Relaxed structures: F-43m BN(100) on Fm-3m CrN(100)

10 cells of BN(100) on 4 of CrN(100), with [02-1] along [001]; the film is strained by +4.6% and +1.0% in the plane and −1.2% along its normal. The learned potential PET-MAD placed the film on the substrate, for up to three pairs of terminations. DFT then relaxed up to 6 Å on each side of the interface, with the rest of the substrate held and the rest of the film rigid, and the same atoms of each slab alone.

The strained slab of F-43m BN(100) alone (80 B and 80 N atoms), relaxed in r2SCAN+rVV10:
160
Lattice="5.9706 5.7655 0 -5.9706 5.7655 0 0 0 28" pbc="T T F"
N -0.753 3.25 6.9
N -4.333 4.4 6.901
N 4.026 5.555 6.903
N 0.443 6.709 6.907
N -3.144 7.862 6.904
B -0.293 2.357 7.807
B 2.369 2.988 7.812
B -1.21 4.138 7.812
B 4.481 4.658 7.81
B -4.793 5.289 7.811
B 0.904 5.817 7.817
B 3.566 6.443 7.815
B -2.681 6.971 7.813
B -0.015 7.6 7.817
B 2.096 9.272 7.81
N -1.343 1.514 8.646
N 1.038 2.667 8.627
N -2.542 3.816 8.629
N -0.154 4.976 8.649
N -3.737 6.129 8.646
N 2.236 6.128 8.635
N -1.35 7.287 8.631
N -0.158 10.743 8.624
N 3.427 3.82 8.652
N 1.046 8.433 8.654
B -1.955 2.656 9.544
B 0.465 3.834 9.542
B -3.117 4.987 9.54
B 2.817 4.965 9.548
B -0.765 6.124 9.543
B 5.234 6.137 9.544
B -4.344 7.274 9.544
B 0.43 9.584 9.541
B 1.657 7.29 9.551
B -1.925 8.448 9.551
N 0.443 0.942 10.434
N -0.746 3.249 10.435
N -4.327 4.403 10.433
N 1.638 4.4 10.44
N -1.942 5.555 10.437
N 4.026 5.553 10.44
N 0.443 6.707 10.439
N -3.136 7.861 10.438
N 2.835 7.861 10.438
N -0.745 9.017 10.438
B -0.15 2.096 11.329
B 2.239 3.249 11.329
B -1.344 4.403 11.329
B -4.926 5.556 11.329
B 1.044 5.556 11.329
B -2.538 6.709 11.329
B 3.433 6.709 11.329
B -0.15 7.862 11.329
B 2.239 9.015 11.329
B -1.344 10.168 11.329
N -1.344 1.52 12.221
N 1.044 2.673 12.221
N -2.538 3.826 12.221
N 3.433 3.826 12.221
N -0.15 4.979 12.221
N -3.732 6.132 12.221
N 2.239 6.132 12.221
N -1.344 7.285 12.221
N 1.045 8.438 12.221
N -0.15 10.745 12.221
B -1.941 2.673 13.112
B 0.448 3.826 13.112
B -3.135 4.979 13.112
B 2.836 4.979 13.112
B -0.747 6.132 13.112
B 5.224 6.132 13.112
B -4.329 7.285 13.112
B 1.642 7.285 13.112
B -1.941 8.438 13.112
B 0.448 9.591 13.112
N 0.448 0.943 14.003
N -0.747 3.249 14.003
N -4.329 4.403 14.003
N 1.642 4.402 14.003
N -1.941 5.556 14.003
N 4.03 5.556 14.003
N 0.447 6.709 14.003
N -3.135 7.862 14.003
N 2.836 7.862 14.003
N -0.747 9.015 14.003
B -0.15 2.096 14.895
B 2.239 3.249 14.895
B -1.344 4.403 14.895
B -4.926 5.556 14.895
B 1.044 5.556 14.895
B -2.538 6.709 14.895
B 3.433 6.709 14.895
B -0.15 7.862 14.895
B 2.239 9.015 14.895
B -1.344 10.168 14.895
N -1.344 1.52 15.786
N 1.044 2.673 15.786
N -2.538 3.826 15.786
N 3.433 3.826 15.786
N -0.15 4.979 15.786
N -3.732 6.132 15.786
N 2.239 6.132 15.786
N -1.344 7.285 15.786
N 1.045 8.438 15.786
N -0.15 10.745 15.786
B -1.941 2.673 16.677
B 0.448 3.826 16.677
B -3.135 4.979 16.677
B 2.836 4.979 16.677
B -0.747 6.132 16.677
B 5.224 6.132 16.677
B -4.329 7.285 16.677
B 1.642 7.285 16.677
B -1.941 8.438 16.677
B 0.448 9.591 16.677
N 0.446 0.943 17.575
N -0.748 3.249 17.563
N -4.331 4.402 17.563
N 1.641 4.402 17.575
N -1.942 5.555 17.575
N 4.028 5.555 17.563
N 0.446 6.709 17.563
N -3.137 7.862 17.563
N 2.835 7.861 17.575
N -0.748 9.014 17.575
B -0.162 2.12 18.447
B 2.248 3.226 18.447
B -1.334 4.379 18.447
B -4.916 5.532 18.447
B 1.032 5.58 18.447
B -2.55 6.733 18.447
B 3.442 6.685 18.447
B -0.14 7.838 18.447
B 2.226 9.039 18.447
B -1.356 10.192 18.447
N 1.042 2.673 19.347
N -2.54 3.826 19.347
N 2.237 6.132 19.347
N -1.346 7.285 19.347
N -0.152 10.745 19.347
N -1.347 1.519 19.368
N 3.429 3.825 19.368
N -0.153 4.978 19.368
N -3.735 6.131 19.368
N 1.041 8.438 19.368
B -0.469 0.502 20.167
B 1.356 1.383 20.167
B -2.226 2.537 20.167
B 0.725 3.961 20.167
B 2.551 4.843 20.167
B -2.858 5.114 20.167
B -1.032 5.996 20.167
B 1.919 7.421 20.167
B -1.664 8.574 20.167
B 0.162 9.455 20.167
N 0.442 0.945 21.097
N 1.636 4.405 21.097
N -1.946 5.558 21.097
N 2.831 7.864 21.097
N -0.752 9.017 21.097
